Relaxed structures from a DFT study of interstitial O in a stack of amorphous SiO2 between W(110) electrodes with 1.8 more O per nm²

They can include metastable forms and reference structures, such as a clean host or a free molecule. Learned potentials proposed many of the starting structures, and made any amorphous part.

A periodic cell (O89Si42W80), relaxed in r2SCAN:
211
Lattice="10.3903 0 0 -0.9665 10.9352 0 -0.2517 0.1854 28.5245" pbc="T T T"
W 4.738 1.257 0.027
W 9.822 2.668 0.043
W 1.873 4.718 0.041
W 1.532 7.553 0.036
W 9.175 10.798 0.027
W 6.991 6.155 0.066
W 9.427 8.063 0.078
W 4.085 9.584 0.057
W 3.051 5.844 2.147
W 3.543 0.344 2.2
W 0.912 0.983 2.209
W 8.635 1.678 2.164
W 5.977 2.403 2.177
W 3.306 3.063 2.174
W 0.649 3.71 2.193
W 8.407 4.41 2.188
W 5.719 5.119 2.173
W 0.418 6.449 2.212
W 8.159 7.131 2.185
W 5.486 7.863 2.201
W 2.836 8.558 2.201
W 0.19 9.202 2.231
W 7.907 9.875 2.183
W 5.257 10.599 2.249
W 4.369 4.232 4.273
W 7.259 3.381 4.405
W 1.834 4.77 4.437
W 9.597 5.451 4.422
W 6.945 6.122 4.438
W 4.262 6.853 4.42
W 1.633 7.503 4.447
W 6.713 8.852 4.44
W 7.453 0.636 4.468
W 4.772 1.352 4.469
W 2.127 2.028 4.457
W 9.851 2.694 4.463
W 9.367 8.182 4.451
W 4.036 9.576 4.468
W 1.39 10.24 4.468
W 9.129 10.908 4.453
O 5.491 3.115 5.426
W 5.48 7.812 6.65
W 0.895 0.97 6.721
W 8.647 1.678 6.746
W 0.662 3.723 6.665
W 8.406 4.389 6.716
W 5.76 5.102 6.691
W 3.048 5.777 6.716
W 0.418 6.439 6.694
W 8.172 7.159 6.657
W 2.841 8.504 6.688
W 0.22 9.156 6.712
W 7.946 9.892 6.695
W 3.581 0.28 6.763
W 3.282 3.029 6.81
W 5.273 10.537 6.756
W 6.015 2.205 7.087
W 4.242 6.84 8.75
W 2.003 1.999 8.808
W 9.65 5.396 8.796
W 6.913 6.118 8.809
W 6.731 8.784 8.828
W 9.819 2.696 8.948
W 7.246 3.424 8.931
W 1.875 4.77 8.911
W 9.381 8.149 8.904
W 1.485 10.132 8.897
W 9.159 10.789 8.906
W 4.115 9.476 8.963
W 4.481 4.095 9.059
W 7.462 0.574 9.18
W 4.8 1.216 9.164
W 1.649 7.479 9.203
O 2.934 0.721 10.074
O 0.39 1.455 10.389
O 6.244 4.643 10.366
O 8.244 2.443 10.522
O 4.522 2.67 10.707
O 3.136 4.74 10.666
Si 7.594 7.744 10.962
Si 6.096 9.832 10.989
O 1.457 7.378 11.142
O 9.262 7.511 11.233
O 4.456 9.604 11.442
Si 6.942 5.568 11.584
Si 3.443 3.471 11.655
Si 0.746 1.858 11.95
O 2.102 2.694 12.032
Si 8.406 3.011 12.076
O 8.127 4.601 12.147
O 6.979 8.859 12.06
Si 0.221 7.54 12.167
O 9.924 2.752 12.522
O 5.809 5.85 12.692
O 0.88 0.577 12.876
O 0.137 8.98 12.857
Si 3.873 10.027 12.906
O 2.315 10.394 12.882
O 7.375 2.29 13.061
O 4.063 3.936 13.065
O 5.613 0.431 13.319
O 0.283 6.49 13.436
Si 0.808 10.305 13.432
Si 4.851 5.151 13.774
O 4.21 8.854 13.952
Si 6.76 1.22 14.093
O 3.87 6.257 14.381
O 7.904 0.199 14.612
Si 3.599 7.74 14.929
O 1.999 7.857 14.919
O 5.712 4.581 14.983
Si 0.672 6.929 14.967
O 0.718 10.318 15.042
O 6.085 1.98 15.35
O -0.436 7.921 15.589
Si 6.072 3.444 16.038
O 0.919 5.738 16.017
Si -0.141 9.433 16.098
Si 7.521 10.993 16.115
O 8.792 10.058 16.235
O 4.179 8.018 16.403
O 7.59 3.811 16.465
O 8.899 1.511 16.622
O -0.132 3.602 16.907
O 6.394 10.367 17.063
Si 8.797 2.997 17.166
O 4.992 3.435 17.239
Si 0.921 4.752 17.294
O 2.437 4.218 17.466
O 0.653 9.436 17.495
O 5.102 0.325 18.032
Si 4.156 7.846 18.006
Si 3.685 3.512 18.207
O 4.827 6.41 18.301
Si 5.5 10.448 18.372
O 3.215 2.031 18.648
O 2.628 8.013 18.553
O 8.401 2.968 18.716
O 0.399 5.378 18.709
O 5.088 8.935 18.761
Si 1.45 9.108 18.85
Si 4.04 0.76 19.187
O 2.078 10.466 19.466
O 7.201 0.261 19.616
O 4.155 4.292 19.556
O 6.721 4.954 19.556
Si 5.204 5.529 19.606
O 0.403 8.564 19.945
Si 7.788 3.793 19.95
Si 0.18 5.007 20.282
O 4.918 1.132 20.503
O 9.076 4.482 20.633
O 1.323 3.928 20.711
Si 6.511 1.154 20.8
O 7.046 2.684 20.859
O 4.977 6.465 20.889
O 0.366 6.297 21.211
Si 0.247 7.883 21.402
O 9.213 8.283 22.047
O 4.061 8.758 21.96
Si 5.073 7.489 22.127
O 6.853 0.491 22.23
Si 1.954 3.652 22.18
O 2.867 2.318 22.277
O 6.615 7.915 22.305
O 1.462 8.289 22.375
O 2.354 10.722 22.548
O 2.873 4.893 22.633
O 9.255 1.5 22.812
Si 2.729 9.182 22.8
Si 7.956 8.43 23.046
O 0.691 3.449 23.19
Si 8.066 0.492 23.29
Si 2.816 1.092 23.344
O 4.566 6.726 23.446
O 7.724 9.963 23.459
O 1.246 0.962 23.799
Si 0.064 2.074 23.762
Si 3.747 5.415 23.877
O 4.853 4.333 24.352
O 8.266 7.625 24.416
O 2.989 8.946 24.376
O 7.538 1.012 24.743
O 3.743 1.28 24.662
O 7.336 3.62 24.907
O 2.759 5.766 25.087
O 9.719 2.405 25.178
Si 6.059 4.473 25.41
Si 8.128 2.334 25.466
O 6.533 6.021 25.55
Si 7.894 6.877 25.785
Si 2.556 8.913 25.913
Si 3.375 1.074 26.269
O 9.099 5.953 26.339
O 1.561 7.655 26.282
O 1.805 10.337 26.279
O 1.926 1.905 26.396
Si 2.17 6.036 26.574
O 5.566 3.914 26.849
O 3.888 8.622 26.829
O 7.943 2.348 27.108
O 7.546 7.901 27.057
O 7.307 10.627 27.348
W 9.402 5.55 28.234
W 1.792 2.217 28.27
W 7.101 0.86 28.498
W 6.896 3.624 28.518
W 4.254 4.393 28.454
W 4.089 7.029 28.486
W 6.468 9.124 28.49
W 1.12 10.42 28.509

A periodic cell (O89Si42W80), relaxed in r2SCAN:
211
Lattice="10.3903 0 0 -0.9665 10.9352 0 -0.2517 0.1854 28.5245" pbc="T T T"
W 4.748 1.23 0.014
W 9.838 2.646 0.028
W 4.102 9.547 0.039
W 9.184 10.767 0.009
W 1.888 4.68 0.064
W 7.005 6.123 0.068
W 1.563 7.508 0.06
W 9.446 8.031 0.059
W 8.641 1.663 2.14
W 7.94 9.822 2.136
W 3.539 0.326 2.182
W 0.917 0.958 2.196
W 5.977 2.393 2.164
W 3.333 3.034 2.203
W 0.662 3.682 2.205
W 8.423 4.392 2.18
W 5.715 5.092 2.188
W 3.086 5.776 2.202
W 0.437 6.419 2.219
W 8.176 7.1 2.176
W 5.496 7.824 2.201
W 2.851 8.526 2.205
W 0.207 9.172 2.226
W 5.259 10.564 2.225
W 7.551 0.499 4.305
W 4.725 1.338 4.444
W 7.203 3.454 4.389
W 9.608 5.436 4.424
W 6.946 6.109 4.446
W 4.274 6.812 4.434
W 9.379 8.163 4.443
W 6.728 8.809 4.422
W 9.156 10.883 4.438
W 2.111 2.011 4.454
W 9.838 2.685 4.465
W 4.479 4.105 4.46
W 1.863 4.744 4.455
W 1.644 7.48 4.455
W 4.039 9.556 4.467
W 1.398 10.221 4.463
O 6.517 1.806 5.33
W 0.882 0.99 6.726
W 0.641 3.734 6.662
W 8.375 4.406 6.721
W 5.724 5.104 6.683
W 3.04 5.788 6.736
W 0.411 6.443 6.697
W 8.161 7.162 6.661
W 5.474 7.845 6.654
W 2.824 8.507 6.684
W 0.209 9.158 6.71
W 7.929 9.911 6.679
W 3.563 0.297 6.755
W 8.669 1.701 6.779
W 3.297 3.051 6.751
W 5.241 10.517 6.782
W 5.844 2.422 7.061
W 1.972 2.023 8.843
W 9.629 5.417 8.794
W 6.924 6.161 8.844
W 4.258 6.873 8.75
W 6.729 8.813 8.828
W 9.779 2.701 8.94
W 7.187 3.478 8.941
W 1.851 4.752 8.915
W 9.371 8.171 8.897
W 1.46 10.144 8.892
W 9.132 10.794 8.894
W 4.104 9.511 8.951
W 7.393 0.628 9.102
W 4.454 4.147 9.122
W 4.751 1.297 9.151
W 1.633 7.503 9.203
O 2.919 0.726 10.083
O 0.391 1.487 10.38
O 6.205 4.678 10.407
O 8.235 2.516 10.514
O 4.488 2.696 10.742
O 3.079 4.758 10.703
Si 7.583 7.803 10.975
Si 6.067 9.907 10.963
O 1.441 7.384 11.136
O 9.243 7.554 11.268
O 4.424 9.658 11.419
Si 6.926 5.616 11.603
Si 3.41 3.494 11.69
Si 0.723 1.876 11.955
O 6.953 8.939 12.043
O 2.086 2.693 12.077
Si 8.393 3.065 12.071
O 8.124 4.657 12.155
Si 0.218 7.558 12.176
O 9.908 2.782 12.516
O 5.801 5.89 12.723
O 0.836 0.578 12.863
O 0.175 8.996 12.867
Si 3.861 10.066 12.897
O 2.311 10.471 12.909
O 7.359 2.342 13.053
O 4.044 3.971 13.088
O 5.638 0.448 13.308
O 0.291 6.509 13.446
Si 0.799 10.341 13.44
Si 4.838 5.182 13.795
O 4.188 8.877 13.929
Si 6.769 1.256 14.082
O 3.853 6.285 14.398
O 7.932 0.255 14.6
Si 3.59 7.776 14.93
O 1.99 7.896 14.94
O 5.696 4.607 15.003
Si 0.671 6.956 14.977
O 0.69 10.357 15.049
O 6.077 2.001 15.34
O -0.447 7.946 15.585
Si 6.062 3.457 16.042
O 0.921 5.773 16.035
Si -0.156 9.456 16.102
Si 7.515 11.018 16.113
O 8.773 10.067 16.254
O 4.188 8.056 16.397
O 7.581 3.819 16.47
O 8.899 1.522 16.651
O -0.14 3.625 16.882
O 6.358 10.393 17.026
Si 8.796 3.017 17.169
O 4.985 3.431 17.245
Si 0.917 4.763 17.292
O 2.432 4.221 17.457
O 0.649 9.451 17.494
O 5.077 0.328 18.026
Si 4.161 7.865 17.998
Si 3.675 3.516 18.207
O 4.828 6.425 18.289
Si 5.487 10.466 18.352
O 2.633 8.031 18.544
O 3.202 2.04 18.659
O 8.42 3.005 18.723
O 0.396 5.367 18.716
O 5.096 8.95 18.755
Si 1.447 9.116 18.847
Si 4.028 0.766 19.19
O 4.145 4.308 19.548
O 2.065 10.474 19.476
O 7.2 0.288 19.584
O 6.715 4.967 19.557
Si 5.198 5.541 19.596
O 0.4 8.557 19.935
Si 7.788 3.813 19.957
Si 0.181 5.001 20.291
O 4.92 1.137 20.499
O 1.316 3.914 20.721
O 9.07 4.5 20.654
Si 6.514 1.163 20.784
O 7.045 2.693 20.854
O 4.962 6.473 20.879
O 0.388 6.293 21.211
Si 0.256 7.878 21.394
O 9.222 8.269 22.044
O 4.079 8.757 21.971
Si 5.079 7.479 22.129
O 6.866 0.483 22.205
Si 1.953 3.64 22.189
O 2.873 2.31 22.283
O 6.628 7.883 22.303
O 1.471 8.293 22.359
O 2.376 10.716 22.549
O 2.864 4.884 22.648
O 9.263 1.48 22.807
Si 2.74 9.174 22.8
Si 7.965 8.409 23.043
O 0.692 3.429 23.198
Si 8.069 0.474 23.275
Si 2.824 1.079 23.346
O 4.568 6.711 23.444
O 7.721 9.943 23.446
O 1.254 0.939 23.794
Si 0.07 2.049 23.761
Si 3.762 5.395 23.88
O 4.879 4.311 24.328
O 8.281 7.609 24.415
O 2.982 8.918 24.375
O 7.536 0.99 24.728
O 3.745 1.261 24.669
O 7.354 3.598 24.904
O 2.802 5.732 25.116
O 9.726 2.366 25.181
Si 6.072 4.448 25.402
Si 8.134 2.304 25.46
O 6.551 5.996 25.541
Si 7.912 6.85 25.779
Si 2.555 8.875 25.913
Si 3.375 1.038 26.272
O 9.119 5.933 26.342
O 1.57 7.612 26.29
O 1.805 10.3 26.278
O 1.926 1.866 26.407
Si 2.202 6.002 26.598
O 5.571 3.889 26.837
O 3.896 8.589 26.819
O 7.949 2.318 27.103
O 7.564 7.872 27.054
O 7.318 10.592 27.327
W 9.418 5.518 28.241
W 1.803 2.181 28.284
W 7.103 0.824 28.468
W 6.9 3.602 28.507
W 4.278 4.357 28.474
W 4.101 6.999 28.496
W 6.478 9.091 28.477
W 1.129 10.376 28.507

A periodic cell (O89Si42W80), relaxed in r2SCAN:
211
Lattice="10.3903 0 0 -0.9665 10.9352 0 -0.2517 0.1854 28.5245" pbc="T T T"
W 4.739 1.246 0.03
W 9.811 2.647 0.033
W 9.156 10.779 0.021
W 1.86 4.707 0.06
W 6.992 6.125 0.087
W 1.535 7.521 0.052
W 9.41 8.037 0.079
W 4.071 9.562 0.074
W 0.593 3.73 2.149
W 3.515 0.326 2.171
W 0.872 0.959 2.177
W 8.598 1.666 2.159
W 5.966 2.379 2.203
W 3.316 3.052 2.181
W 8.378 4.394 2.204
W 5.702 5.091 2.201
W 3.068 5.793 2.201
W 0.41 6.437 2.224
W 8.147 7.113 2.198
W 5.478 7.835 2.224
W 2.834 8.527 2.221
W 0.177 9.173 2.236
W 7.892 9.856 2.186
W 5.24 10.57 2.25
W 1.955 2.15 4.249
W 4.804 1.322 4.44
W 7.161 3.368 4.446
W 1.845 4.763 4.446
W 9.585 5.434 4.423
W 6.705 8.832 4.445
W 7.416 0.639 4.47
W 9.793 2.693 4.455
W 4.5 4.065 4.459
W 6.928 6.096 4.458
W 4.269 6.796 4.451
W 1.627 7.479 4.468
W 9.359 8.164 4.462
W 4.046 9.517 4.492
W 1.37 10.195 4.464
W 9.107 10.895 4.457
O 3.032 1.042 5.437
W 8.632 1.662 6.731
W 0.644 3.695 6.654
W 8.371 4.375 6.703
W 5.731 5.069 6.685
W 3.046 5.732 6.739
W 0.411 6.409 6.703
W 8.156 7.134 6.664
W 5.47 7.794 6.688
W 2.831 8.445 6.73
W 0.216 9.121 6.748
W 7.922 9.871 6.682
W 0.823 0.931 6.787
W 5.976 2.315 6.79
W 3.35 3.038 6.757
W 5.273 10.535 6.77
W 3.652 0.113 7.034
W 2.015 1.953 8.838
W 9.636 5.374 8.802
W 4.237 6.846 8.777
W 6.732 8.794 8.824
W 7.185 3.404 8.86
W 1.824 4.707 8.89
W 6.961 6.128 8.86
W 9.377 8.126 8.892
W 9.154 10.803 8.878
W 9.796 2.712 8.95
W 4.442 3.979 9.02
W 1.482 10.061 9.027
W 7.416 0.62 9.093
W 4.779 1.299 9.14
W 4.146 9.413 9.098
W 1.625 7.42 9.257
O 2.996 0.686 10.142
O 6.21 4.632 10.315
O 0.406 1.478 10.374
O 8.224 2.471 10.479
O 3.166 4.78 10.6
O 4.512 2.683 10.755
Si 7.596 7.781 10.956
Si 6.14 9.911 10.97
O 1.428 7.344 11.191
O 9.225 7.512 11.311
O 4.461 9.642 11.388
Si 6.914 5.558 11.531
Si 3.423 3.529 11.638
Si 0.742 1.894 11.94
O 2.054 2.796 12.005
Si 8.374 3.012 12.042
O 6.97 8.895 12.047
O 8.083 4.599 12.133
Si 0.195 7.546 12.211
O 9.887 2.742 12.502
O 5.783 5.879 12.638
O 0.93 0.618 12.865
O 0.137 9.004 12.872
Si 3.885 10.016 12.879
O 2.331 10.382 12.878
O 7.354 2.278 13.026
O 4.014 4.003 13.055
O 5.635 0.402 13.32
Si 0.824 10.327 13.433
O 0.265 6.506 13.484
Si 4.865 5.175 13.755
O 4.235 8.821 13.893
Si 6.776 1.211 14.079
O 3.923 6.263 14.445
O 7.938 0.211 14.601
O 5.77 4.553 14.904
Si 3.624 7.76 14.93
O 2.023 7.874 14.909
Si 0.688 6.959 14.997
O 0.736 10.352 15.044
O 6.108 1.969 15.341
O -0.407 7.96 15.622
Si 6.085 3.445 16.004
O 0.943 5.777 16.05
Si -0.116 9.476 16.114
Si 7.54 11.019 16.112
O 8.814 10.091 16.251
O 4.195 8.088 16.399
O 7.589 3.826 16.464
O 8.913 1.54 16.61
O -0.135 3.638 16.9
O 6.405 10.397 17.055
Si 8.801 3.021 17.164
O 4.983 3.456 17.184
Si 0.929 4.769 17.306
O 2.439 4.218 17.456
O 0.681 9.486 17.509
O 5.111 0.33 18.033
Si 4.177 7.878 17.999
Si 3.697 3.518 18.179
O 4.839 6.434 18.277
Si 5.518 10.468 18.37
O 3.233 2.04 18.631
O 2.651 8.043 18.552
O 8.411 2.986 18.715
O 0.42 5.383 18.728
O 5.12 8.952 18.762
Si 1.47 9.131 18.862
Si 4.054 0.774 19.189
O 4.175 4.302 19.521
O 6.733 4.975 19.54
O 2.093 10.484 19.492
O 7.217 0.289 19.61
Si 5.215 5.545 19.581
Si 7.796 3.814 19.948
O 0.423 8.568 19.95
Si 0.191 5.01 20.298
O 4.931 1.158 20.501
O 9.08 4.499 20.639
O 1.32 3.918 20.73
Si 6.523 1.176 20.797
O 7.055 2.706 20.86
O 4.971 6.471 20.868
O 0.382 6.301 21.223
Si 0.264 7.887 21.408
O 4.081 8.757 21.968
Si 5.083 7.479 22.118
O 9.229 8.287 22.053
O 6.86 0.503 22.222
Si 1.952 3.642 22.199
O 2.872 2.312 22.294
O 6.633 7.886 22.289
O 1.479 8.292 22.379
O 2.865 4.889 22.645
O 2.376 10.719 22.558
O 9.264 1.482 22.822
Si 2.749 9.178 22.809
Si 7.961 8.416 23.042
O 0.692 3.432 23.21
Si 8.066 0.481 23.289
Si 2.826 1.081 23.357
O 4.577 6.71 23.433
O 7.708 9.946 23.452
O 1.256 0.945 23.81
Si 0.07 2.054 23.778
Si 3.762 5.4 23.877
O 4.872 4.31 24.326
O 8.264 7.613 24.415
O 3.007 8.93 24.384
O 7.533 0.995 24.741
O 3.753 1.263 24.677
O 7.346 3.606 24.905
O 2.802 5.742 25.11
O 9.718 2.375 25.194
Si 6.061 4.451 25.403
Si 8.123 2.314 25.469
O 6.529 6.002 25.54
Si 7.885 6.861 25.78
Si 2.582 8.89 25.924
Si 3.379 1.045 26.28
O 9.095 5.934 26.328
O 1.597 7.627 26.3
O 1.817 10.309 26.287
O 1.931 1.877 26.401
Si 2.243 6.019 26.609
O 5.556 3.888 26.836
O 3.919 8.613 26.836
O 7.918 2.332 27.108
O 7.54 7.88 27.056
O 7.291 10.598 27.343
W 9.388 5.548 28.217
W 1.777 2.205 28.27
W 7.095 0.839 28.503
W 6.878 3.617 28.518
W 4.26 4.38 28.464
W 4.083 7.01 28.51
W 6.458 9.101 28.492
W 1.106 10.386 28.511

A periodic cell (O89Si42W80), relaxed in r2SCAN:
211
Lattice="10.3903 0 0 -0.9665 10.9352 0 -0.2517 0.1854 28.5245" pbc="T T T"
W 4.749 1.241 0.025
W 9.845 2.651 0.034
W 4.088 9.552 0.049
W 9.182 10.772 0.015
W 1.884 4.688 0.067
W 7.006 6.122 0.07
W 1.559 7.516 0.056
W 9.442 8.044 0.065
W 8.638 1.669 2.147
W 3.545 0.332 2.194
W 0.919 0.959 2.202
W 5.981 2.388 2.197
W 3.331 3.043 2.206
W 0.667 3.688 2.204
W 8.425 4.404 2.176
W 5.709 5.104 2.176
W 3.086 5.779 2.206
W 0.437 6.427 2.221
W 8.172 7.113 2.179
W 5.493 7.827 2.201
W 2.848 8.525 2.21
W 0.201 9.178 2.231
W 7.926 9.839 2.154
W 5.256 10.559 2.218
W 7.498 0.538 4.336
W 7.159 3.48 4.333
W 9.61 5.439 4.422
W 6.944 6.121 4.441
W 4.276 6.808 4.435
W 9.373 8.17 4.447
W 6.717 8.821 4.425
W 4.718 1.32 4.457
W 2.124 2.006 4.455
W 9.884 2.701 4.451
W 4.502 4.068 4.47
W 1.872 4.748 4.457
W 1.639 7.478 4.457
W 4.033 9.553 4.463
W 1.389 10.208 4.466
W 9.137 10.901 4.451
O 7.193 1.987 5.64
W 3.572 0.29 6.742
W 0.925 0.979 6.743
W 0.647 3.728 6.663
W 8.413 4.436 6.728
W 5.726 5.104 6.684
W 3.047 5.783 6.728
W 0.424 6.447 6.696
W 8.163 7.159 6.663
W 5.473 7.837 6.656
W 2.828 8.505 6.69
W 0.206 9.153 6.712
W 7.936 9.902 6.685
W 8.747 1.65 6.833
W 3.286 3.057 6.753
W 5.226 10.518 6.765
W 5.809 2.406 6.962
W 9.624 5.411 8.798
W 6.922 6.155 8.845
W 4.244 6.874 8.751
W 6.725 8.809 8.825
W 1.993 2.025 8.864
W 7.201 3.447 8.884
W 1.861 4.746 8.911
W 9.364 8.159 8.906
W 1.457 10.139 8.889
W 9.139 10.783 8.91
W 9.797 2.734 8.989
W 4.104 9.508 8.966
W 7.389 0.632 9.097
W 4.747 1.303 9.116
W 4.441 4.109 9.102
W 1.627 7.496 9.195
O 2.945 0.707 10.086
O 6.213 4.654 10.349
O 0.393 1.471 10.387
O 8.217 2.481 10.501
O 4.491 2.694 10.739
O 3.108 4.775 10.701
Si 7.575 7.788 10.968
Si 6.064 9.907 10.96
O 1.431 7.384 11.135
O 9.231 7.539 11.266
O 4.419 9.65 11.41
Si 6.905 5.588 11.569
Si 3.411 3.499 11.681
Si 0.722 1.874 11.961
O 6.939 8.919 12.034
O 2.075 2.71 12.055
Si 8.371 3.031 12.06
O 8.078 4.618 12.151
Si 0.207 7.553 12.173
O 9.891 2.768 12.505
O 5.755 5.874 12.661
O 0.851 0.586 12.88
O 0.145 8.993 12.865
Si 3.855 10.037 12.894
O 2.304 10.431 12.897
O 7.354 2.287 13.041
O 4.026 3.955 13.097
O 5.618 0.417 13.334
O 0.278 6.5 13.439
Si 0.796 10.326 13.439
Si 4.846 5.163 13.78
O 4.19 8.836 13.91
Si 6.766 1.219 14.089
O 3.887 6.256 14.44
O 7.925 0.212 14.604
O 5.762 4.579 14.941
Si 3.598 7.755 14.934
O 1.997 7.862 14.925
Si 0.668 6.937 14.969
O 0.705 10.337 15.05
O 6.101 1.982 15.349
O -0.439 7.932 15.589
Si 6.092 3.454 16.019
O 0.905 5.745 16.019
Si -0.145 9.441 16.104
Si 7.526 11.004 16.113
O 8.784 10.054 16.25
O 4.179 8.071 16.402
O 7.608 3.818 16.458
O 8.917 1.518 16.618
O -0.12 3.603 16.924
O 6.384 10.393 17.053
Si 8.807 3.001 17.169
O 4.999 3.458 17.209
Si 0.929 4.76 17.295
O 2.45 4.236 17.446
O 0.656 9.44 17.497
O 5.1 0.337 18.03
Si 4.165 7.872 18.003
Si 3.698 3.527 18.184
O 4.839 6.434 18.287
Si 5.502 10.468 18.37
O 3.225 2.05 18.634
O 2.64 8.033 18.558
O 8.392 2.968 18.714
O 0.421 5.383 18.715
O 5.1 8.954 18.764
Si 1.455 9.121 18.853
Si 4.04 0.777 19.183
O 4.168 4.307 19.532
O 6.732 4.971 19.548
O 2.072 10.488 19.464
O 7.205 0.284 19.611
Si 5.214 5.545 19.59
Si 7.791 3.803 19.948
O 0.41 8.573 19.948
Si 0.193 5.008 20.286
O 4.919 1.148 20.5
O 9.087 4.482 20.626
O 1.332 3.928 20.724
Si 6.512 1.17 20.799
O 7.045 2.701 20.863
O 4.974 6.468 20.878
O 0.371 6.301 21.211
Si 0.255 7.887 21.403
O 4.077 8.754 21.965
Si 5.083 7.48 22.125
O 9.224 8.287 22.053
O 6.855 0.499 22.225
Si 1.959 3.645 22.194
O 2.878 2.314 22.289
O 6.63 7.89 22.3
O 1.472 8.29 22.371
O 2.376 10.718 22.55
O 2.869 4.888 22.657
O 9.263 1.48 22.816
Si 2.743 9.175 22.802
Si 7.962 8.418 23.048
O 0.693 3.431 23.196
Si 8.064 0.482 23.289
Si 2.829 1.081 23.35
O 4.577 6.715 23.443
O 7.707 9.947 23.46
O 1.258 0.943 23.799
Si 0.073 2.052 23.765
Si 3.771 5.4 23.885
O 4.889 4.318 24.331
O 8.277 7.611 24.416
O 2.993 8.925 24.376
O 7.538 1.003 24.743
O 3.751 1.262 24.673
O 7.365 3.614 24.909
O 2.816 5.741 25.122
O 9.733 2.374 25.185
Si 6.078 4.456 25.408
Si 8.141 2.319 25.469
O 6.549 6.005 25.562
Si 7.913 6.86 25.787
Si 2.567 8.883 25.915
Si 3.381 1.044 26.277
O 9.119 5.941 26.345
O 1.582 7.621 26.292
O 1.813 10.306 26.284
O 1.934 1.872 26.413
Si 2.234 6.017 26.612
O 5.574 3.887 26.838
O 3.91 8.606 26.818
O 7.957 2.335 27.11
O 7.57 7.89 27.056
O 7.312 10.602 27.34
W 9.422 5.531 28.243
W 1.808 2.192 28.291
W 7.106 0.839 28.487
W 6.897 3.604 28.515
W 4.278 4.361 28.472
W 4.09 7.005 28.491
W 6.474 9.099 28.483
W 1.126 10.384 28.514
